Relaxed surfaces of Au2Ni9O13 (Cm)

Miller indices refer to the conventional cell with roughly a = 15.2 Å, b = 2.9 Å, c = 34.7 Å, beta = 90.2°. A slab's termination, or an adsorbate's site, needn't be the most stable one. Unless it was free, the lattice is the bulk crystal's, which may come from another functional.

A (001) slab (12 Au, 54 Ni and 78 O atoms, net moment 1.1 μB), relaxed in r2SCAN with the first 124 atoms held:
144
Lattice="5.7461 0 0 -1.4365 7.5573 0 0 0 49.2776" pbc="T T F"
O 0 7.306 11.055
O 2.873 7.306 11.055
O 0 2.244 11.213
O 2.873 2.244 11.213
O 1.437 4.63 11.206
O 4.31 4.63 11.206
Ni 0 5.517 12.048
Ni 2.873 5.517 12.048
Ni 0 0.546 12.069
Ni 2.873 0.546 12.069
Ni 1.437 3.023 12.141
Ni 4.31 3.023 12.141
O 1.437 6.406 13.011
O 4.31 6.406 13.011
O 1.437 1.356 13.109
O 4.31 1.356 13.109
O 0 3.793 13.129
O 2.873 3.793 13.129
Au 1.437 6.367 15.095
Au 4.31 6.367 15.095
Au 1.437 1.315 15.162
Au 4.31 1.315 15.162
Au 0 3.822 15.163
Au 2.873 3.822 15.163
O 1.437 1.282 17.195
O 4.31 1.282 17.195
O 0 3.841 17.167
O 2.873 3.841 17.167
O 1.437 6.397 17.186
O 4.31 6.397 17.186
Ni 0 5.537 18.14
Ni 2.873 5.537 18.14
Ni 0 0.468 18.193
Ni 2.873 0.468 18.193
Ni 1.437 3.029 18.23
Ni 4.31 3.029 18.23
O 1.437 4.832 19.169
O 4.31 4.832 19.169
O 0 2.006 19.296
O 2.873 2.006 19.296
O 0 7.212 19.385
O 2.873 7.212 19.385
Ni 1.437 1.378 20.59
Ni 4.31 1.378 20.59
Ni 1.437 6.188 20.601
Ni 4.31 6.188 20.601
O 0 0.395 21.751
O 2.873 0.395 21.751
O 0 5.536 21.863
O 2.873 5.536 21.863
O 1.437 2.834 21.986
O 4.31 2.834 21.986
Ni 1.437 4.555 22.914
Ni 4.31 4.555 22.914
Ni 0 2.08 22.971
Ni 2.873 2.08 22.971
Ni 0 7.151 23.038
Ni 2.873 7.151 23.038
O 1.437 1.336 23.958
O 4.31 1.336 23.958
O 1.437 6.128 24.072
O 4.31 6.128 24.072
O 0 3.765 24.172
O 2.873 3.765 24.172
Ni 1.437 2.76 25.366
Ni 4.31 2.76 25.366
Ni 0 5.507 25.357
Ni 2.873 5.507 25.357
O 1.437 4.525 26.526
O 4.31 4.525 26.526
O 0 2.067 26.601
O 2.873 2.067 26.601
O 0 6.904 26.755
O 2.873 6.904 26.755
Ni 1.437 1.124 27.68
Ni 4.31 1.124 27.68
Ni 0 3.661 27.739
Ni 2.873 3.661 27.739
Ni 1.437 6.197 27.767
Ni 4.31 6.197 27.767
O 0 5.391 28.893
O 2.873 5.391 28.893
O 0 0.334 28.977
O 2.873 0.334 28.977
O 1.437 2.833 28.955
O 4.31 2.833 28.955
Ni 1.437 4.5 30.184
Ni 4.31 4.5 30.184
Ni 0 7.045 30.182
Ni 2.873 7.045 30.182
Ni 0 2.035 30.258
Ni 2.873 2.035 30.258
O 0 3.794 31.205
O 2.873 3.794 31.205
O 1.437 1.087 31.339
O 4.31 1.087 31.339
O 1.437 6.178 31.425
O 4.31 6.178 31.425
Ni 0 0.39 32.542
Ni 2.873 0.39 32.542
Ni 0 5.199 32.57
Ni 2.873 5.199 32.57
O 0 7.028 33.831
O 2.873 7.028 33.831
O 1.437 4.616 33.901
O 4.31 4.616 33.901
O 0 1.737 34.007
O 2.873 1.737 34.007
Ni 1.437 1 35.002
Ni 4.31 1 35.002
Ni 0 3.547 34.955
Ni 2.873 3.547 34.955
Ni 1.437 6.141 35.001
Ni 4.31 6.141 35.001
O 0 0.188 35.923
O 2.873 0.188 35.923
O 1.437 2.581 35.957
O 4.31 2.581 35.957
O 0 5.305 35.997
O 2.873 5.305 35.997
Au 1.437 2.553 37.957
Au 4.31 2.553 37.957
Au 0 5.274 38.005
Au 2.873 5.274 38.005
O 4.309 7.242 7.503
Au -0.146 7.352 9.04
Au 3.018 7.352 9.04
O 1.443 2.62 39.967
O 4.304 2.626 39.963
O 0 5.041 39.967
O 2.873 5.182 40.095
O 1.469 7.542 40.359
O 4.275 7.542 40.36
Ni 0.005 3.4 40.935
Ni 2.869 3.429 40.947
Ni 4.308 0.946 41.115
Ni 1.388 5.876 41.097
Ni 4.358 5.875 41.098
Ni 1.437 0.873 41.164
O -0.002 1.841 41.92
O 2.876 1.851 41.913
O 1.426 4.178 41.879
O 4.321 4.18 41.88
O 0.001 6.528 42.097

A (001) slab with H2O added as an adsorbate (12 Au, 2 H, 54 Ni and 79 O atoms, net moment 1.2 μB), relaxed in r2SCAN with the first 127 atoms held:
147
Lattice="5.7461 0 0 -1.4365 7.5573 0 0 0 49.2776" pbc="T T F"
O 4.309 7.242 6.253
Au -0.146 7.352 7.79
Au 3.018 7.352 7.79
O 0 7.306 9.805
O 2.873 7.306 9.805
O 0 2.244 9.963
O 2.873 2.244 9.963
O 1.437 4.63 9.956
O 4.31 4.63 9.956
Ni 0 0.546 10.819
Ni 2.873 0.546 10.819
Ni 0 5.517 10.798
Ni 2.873 5.517 10.798
Ni 1.437 3.023 10.891
Ni 4.31 3.023 10.891
O 1.437 6.406 11.761
O 4.31 6.406 11.761
O 1.437 1.356 11.859
O 4.31 1.356 11.859
O 0 3.793 11.879
O 2.873 3.793 11.879
Au 1.437 6.367 13.845
Au 4.31 6.367 13.845
Au 1.437 1.315 13.912
Au 4.31 1.315 13.912
Au 0 3.822 13.913
Au 2.873 3.822 13.913
O 1.437 1.282 15.945
O 4.31 1.282 15.945
O 0 3.841 15.917
O 2.873 3.841 15.917
O 1.437 6.397 15.936
O 4.31 6.397 15.936
Ni 0 0.468 16.943
Ni 2.873 0.468 16.943
Ni 0 5.537 16.89
Ni 2.873 5.537 16.89
Ni 1.437 3.029 16.98
Ni 4.31 3.029 16.98
O 1.437 4.832 17.919
O 4.31 4.832 17.919
O 0 2.006 18.046
O 2.873 2.006 18.046
O 0 7.212 18.135
O 2.873 7.212 18.135
Ni 1.437 1.378 19.34
Ni 4.31 1.378 19.34
Ni 1.437 6.188 19.351
Ni 4.31 6.188 19.351
O 0 0.395 20.501
O 2.873 0.395 20.501
O 0 5.536 20.613
O 2.873 5.536 20.613
O 1.437 2.834 20.736
O 4.31 2.834 20.736
Ni 0 2.08 21.721
Ni 2.873 2.08 21.721
Ni 1.437 4.555 21.664
Ni 4.31 4.555 21.664
Ni 0 7.151 21.788
Ni 2.873 7.151 21.788
O 1.437 1.336 22.708
O 4.31 1.336 22.708
O 1.437 6.128 22.822
O 4.31 6.128 22.822
O 0 3.765 22.922
O 2.873 3.765 22.922
Ni 1.437 2.76 24.116
Ni 4.31 2.76 24.116
Ni 0 5.507 24.107
Ni 2.873 5.507 24.107
O 1.437 4.525 25.276
O 4.31 4.525 25.276
O 0 2.067 25.351
O 2.873 2.067 25.351
O 0 6.904 25.505
O 2.873 6.904 25.505
Ni 1.437 1.124 26.43
Ni 4.31 1.124 26.43
Ni 0 3.661 26.489
Ni 2.873 3.661 26.489
Ni 1.437 6.197 26.517
Ni 4.31 6.197 26.517
O 0 5.391 27.643
O 2.873 5.391 27.643
O 0 0.334 27.727
O 2.873 0.334 27.727
O 1.437 2.833 27.705
O 4.31 2.833 27.705
Ni 1.437 4.5 28.934
Ni 4.31 4.5 28.934
Ni 0 7.045 28.932
Ni 2.873 7.045 28.932
Ni 0 2.035 29.008
Ni 2.873 2.035 29.008
O 0 3.794 29.955
O 2.873 3.794 29.955
O 1.437 1.087 30.089
O 4.31 1.087 30.089
O 1.437 6.178 30.175
O 4.31 6.178 30.175
Ni 0 0.39 31.292
Ni 2.873 0.39 31.292
Ni 0 5.199 31.32
Ni 2.873 5.199 31.32
O 0 7.028 32.581
O 2.873 7.028 32.581
O 1.437 4.616 32.651
O 4.31 4.616 32.651
O 0 1.737 32.757
O 2.873 1.737 32.757
Ni 0 3.547 33.705
Ni 2.873 3.547 33.705
Ni 1.437 1 33.752
Ni 4.31 1 33.752
Ni 1.437 6.141 33.751
Ni 4.31 6.141 33.751
O 0 0.188 34.673
O 2.873 0.188 34.673
O 1.437 2.581 34.707
O 4.31 2.581 34.707
O 0 5.305 34.747
O 2.873 5.305 34.747
Au 1.437 2.553 36.707
Au 4.31 2.553 36.707
Au 0 5.274 36.755
Au 2.873 5.274 36.755
O 1.442 2.634 38.715
O 4.305 2.626 38.715
O -0.002 5.048 38.723
O 2.874 5.182 38.841
O 1.463 7.544 39.085
O 4.281 7.542 39.088
Ni 0.003 3.406 39.684
Ni 2.871 3.43 39.698
Ni 1.392 5.88 39.84
Ni 4.354 5.879 39.847
Ni 1.437 0.881 39.889
Ni 4.308 0.923 39.896
O 1.426 4.185 40.633
O 4.321 4.181 40.636
O 0.01 1.846 40.673
O 2.863 1.856 40.666
O 0.003 6.547 40.876
O 2.861 6.998 41.569
H 2.063 7.045 42.115
H 3.638 7.071 42.143

A (001) slab with NH3 added as an adsorbate (12 Au, 3 H, 1 N, 54 Ni and 78 O atoms, net moment 1 μB), relaxed in r2SCAN with the first 141 atoms held:
148
Lattice="5.7461 0 0 -1.4365 7.5573 0 0 0 49.2776" pbc="T T F"
O 0.001 6.528 5.93
O -0.002 1.841 6.108
O 2.876 1.851 6.115
O 1.426 4.178 6.149
O 4.321 4.18 6.147
Ni 1.437 0.873 6.863
Ni 4.308 0.946 6.913
Ni 1.388 5.876 6.93
Ni 4.358 5.875 6.93
Ni 0.005 3.4 7.093
Ni 2.869 3.429 7.081
O 1.469 7.542 7.668
O 4.275 7.542 7.667
O 2.873 5.182 7.933
O 1.443 2.62 8.06
O 4.304 2.626 8.065
O 0 5.041 8.061
Au 0 5.274 10.022
Au 2.873 5.274 10.022
Au 1.437 2.553 10.07
Au 4.31 2.553 10.07
O 0 5.305 12.03
O 2.873 5.305 12.03
O 0 0.188 12.105
O 2.873 0.188 12.105
O 1.437 2.581 12.071
O 4.31 2.581 12.071
Ni 1.437 1 13.026
Ni 4.31 1 13.026
Ni 1.437 6.141 13.027
Ni 4.31 6.141 13.027
Ni 0 3.547 13.072
Ni 2.873 3.547 13.072
O 0 1.737 14.02
O 2.873 1.737 14.02
O 1.437 4.616 14.126
O 4.31 4.616 14.126
O 0 7.028 14.197
O 2.873 7.028 14.197
Ni 0 0.39 15.486
Ni 2.873 0.39 15.486
Ni 0 5.199 15.458
Ni 2.873 5.199 15.458
O 1.437 6.178 16.603
O 4.31 6.178 16.603
O 1.437 1.087 16.688
O 4.31 1.087 16.688
O 0 3.794 16.822
O 2.873 3.794 16.822
Ni 0 2.035 17.769
Ni 2.873 2.035 17.769
Ni 1.437 4.5 17.843
Ni 4.31 4.5 17.843
Ni 0 7.045 17.845
Ni 2.873 7.045 17.845
O 0 0.334 19.05
O 2.873 0.334 19.05
O 1.437 2.833 19.072
O 4.31 2.833 19.072
O 0 5.391 19.134
O 2.873 5.391 19.134
Ni 1.437 1.124 20.348
Ni 4.31 1.124 20.348
Ni 0 3.661 20.288
Ni 2.873 3.661 20.288
Ni 1.437 6.197 20.261
Ni 4.31 6.197 20.261
O 0 6.904 21.273
O 2.873 6.904 21.273
O 0 2.067 21.426
O 2.873 2.067 21.426
O 1.437 4.525 21.501
O 4.31 4.525 21.501
Ni 1.437 2.76 22.662
Ni 4.31 2.76 22.662
Ni 0 5.507 22.67
Ni 2.873 5.507 22.67
O 0 3.765 23.855
O 2.873 3.765 23.855
O 1.437 6.128 23.956
O 4.31 6.128 23.956
O 1.437 1.336 24.069
O 4.31 1.336 24.069
Ni 0 7.151 24.989
Ni 2.873 7.151 24.989
Ni 0 2.08 25.057
Ni 2.873 2.08 25.057
Ni 1.437 4.555 25.113
Ni 4.31 4.555 25.113
O 1.437 2.834 26.042
O 4.31 2.834 26.042
O 0 5.536 26.164
O 2.873 5.536 26.164
O 0 0.395 26.277
O 2.873 0.395 26.277
Ni 1.437 1.378 27.437
Ni 4.31 1.378 27.437
Ni 1.437 6.188 27.426
Ni 4.31 6.188 27.426
O 0 7.212 28.643
O 2.873 7.212 28.643
O 0 2.006 28.732
O 2.873 2.006 28.732
O 1.437 4.832 28.858
O 4.31 4.832 28.858
Ni 0 0.468 29.834
Ni 2.873 0.468 29.834
Ni 1.437 3.029 29.798
Ni 4.31 3.029 29.798
Ni 0 5.537 29.887
Ni 2.873 5.537 29.887
O 1.437 1.282 30.833
O 4.31 1.282 30.833
O 1.437 6.397 30.841
O 4.31 6.397 30.841
O 0 3.841 30.86
O 2.873 3.841 30.86
Au 1.437 1.315 32.865
Au 4.31 1.315 32.865
Au 0 3.822 32.864
Au 2.873 3.822 32.864
Au 1.437 6.367 32.932
Au 4.31 6.367 32.932
O 1.437 1.356 34.918
O 4.31 1.356 34.918
O 0 3.793 34.899
O 2.873 3.793 34.899
O 1.437 6.406 35.016
O 4.31 6.406 35.016
Ni 1.437 3.023 35.887
Ni 4.31 3.023 35.887
Ni 0 0.546 35.958
Ni 2.873 0.546 35.958
Ni 0 5.517 35.979
Ni 2.873 5.517 35.979
O 0 2.244 36.815
O 2.873 2.244 36.815
O 1.437 4.63 36.821
O 4.31 4.63 36.821
O 0 7.306 36.973
O 2.873 7.306 36.973
Au 1.437 0.031 38.933
Au 2.873 7.432 38.954
O 2.873 7.471 40.845
N 1.44 0.376 40.946
H 1.438 1.378 41.108
H -0.863 7.548 41.334
H 0.877 7.554 41.327

A (001) slab (12 Au, 54 Ni and 78 O atoms, net moment 1.4 μB), relaxed in r2SCAN with the first 141 atoms held:
144
Lattice="5.7461 0 0 -1.4365 7.5573 0 0 0 49.2776" pbc="T T F"
O 0.001 6.528 5.93
O -0.002 1.841 6.108
O 2.876 1.851 6.115
O 1.426 4.178 6.149
O 4.321 4.18 6.147
Ni 1.437 0.873 6.863
Ni 4.308 0.946 6.913
Ni 1.388 5.876 6.93
Ni 4.358 5.875 6.93
Ni 0.005 3.4 7.093
Ni 2.869 3.429 7.081
O 1.469 7.542 7.668
O 4.275 7.542 7.667
O 2.873 5.182 7.933
O 1.443 2.62 8.06
O 4.304 2.626 8.065
O 0 5.041 8.061
Au 0 5.274 10.022
Au 2.873 5.274 10.022
Au 1.437 2.553 10.07
Au 4.31 2.553 10.07
O 0 5.305 12.03
O 2.873 5.305 12.03
O 0 0.188 12.105
O 2.873 0.188 12.105
O 1.437 2.581 12.071
O 4.31 2.581 12.071
Ni 1.437 1 13.026
Ni 4.31 1 13.026
Ni 1.437 6.141 13.027
Ni 4.31 6.141 13.027
Ni 0 3.547 13.072
Ni 2.873 3.547 13.072
O 0 1.737 14.02
O 2.873 1.737 14.02
O 1.437 4.616 14.126
O 4.31 4.616 14.126
O 0 7.028 14.197
O 2.873 7.028 14.197
Ni 0 0.39 15.486
Ni 2.873 0.39 15.486
Ni 0 5.199 15.458
Ni 2.873 5.199 15.458
O 1.437 6.178 16.603
O 4.31 6.178 16.603
O 1.437 1.087 16.688
O 4.31 1.087 16.688
O 0 3.794 16.822
O 2.873 3.794 16.822
Ni 0 2.035 17.769
Ni 2.873 2.035 17.769
Ni 1.437 4.5 17.843
Ni 4.31 4.5 17.843
Ni 0 7.045 17.845
Ni 2.873 7.045 17.845
O 0 0.334 19.05
O 2.873 0.334 19.05
O 1.437 2.833 19.072
O 4.31 2.833 19.072
O 0 5.391 19.134
O 2.873 5.391 19.134
Ni 1.437 1.124 20.348
Ni 4.31 1.124 20.348
Ni 0 3.661 20.288
Ni 2.873 3.661 20.288
Ni 1.437 6.197 20.261
Ni 4.31 6.197 20.261
O 0 6.904 21.273
O 2.873 6.904 21.273
O 0 2.067 21.426
O 2.873 2.067 21.426
O 1.437 4.525 21.501
O 4.31 4.525 21.501
Ni 1.437 2.76 22.662
Ni 4.31 2.76 22.662
Ni 0 5.507 22.67
Ni 2.873 5.507 22.67
O 0 3.765 23.855
O 2.873 3.765 23.855
O 1.437 6.128 23.956
O 4.31 6.128 23.956
O 1.437 1.336 24.069
O 4.31 1.336 24.069
Ni 0 7.151 24.989
Ni 2.873 7.151 24.989
Ni 0 2.08 25.057
Ni 2.873 2.08 25.057
Ni 1.437 4.555 25.113
Ni 4.31 4.555 25.113
O 1.437 2.834 26.042
O 4.31 2.834 26.042
O 0 5.536 26.164
O 2.873 5.536 26.164
O 0 0.395 26.277
O 2.873 0.395 26.277
Ni 1.437 1.378 27.437
Ni 4.31 1.378 27.437
Ni 1.437 6.188 27.426
Ni 4.31 6.188 27.426
O 0 7.212 28.643
O 2.873 7.212 28.643
O 0 2.006 28.732
O 2.873 2.006 28.732
O 1.437 4.832 28.858
O 4.31 4.832 28.858
Ni 0 0.468 29.834
Ni 2.873 0.468 29.834
Ni 1.437 3.029 29.798
Ni 4.31 3.029 29.798
Ni 0 5.537 29.887
Ni 2.873 5.537 29.887
O 1.437 1.282 30.833
O 4.31 1.282 30.833
O 1.437 6.397 30.841
O 4.31 6.397 30.841
O 0 3.841 30.86
O 2.873 3.841 30.86
Au 1.437 1.315 32.865
Au 4.31 1.315 32.865
Au 0 3.822 32.864
Au 2.873 3.822 32.864
Au 1.437 6.367 32.932
Au 4.31 6.367 32.932
O 1.437 1.356 34.918
O 4.31 1.356 34.918
O 0 3.793 34.899
O 2.873 3.793 34.899
O 1.437 6.406 35.016
O 4.31 6.406 35.016
Ni 1.437 3.023 35.887
Ni 4.31 3.023 35.887
Ni 0 0.546 35.958
Ni 2.873 0.546 35.958
Ni 0 5.517 35.979
Ni 2.873 5.517 35.979
O 0 2.244 36.815
O 2.873 2.244 36.815
O 1.437 4.63 36.821
O 4.31 4.63 36.821
O 0 7.306 36.973
O 2.873 7.306 36.973
Au 2.878 7.353 38.949
Au 0.002 7.355 39.034
O 2.895 7.402 40.798
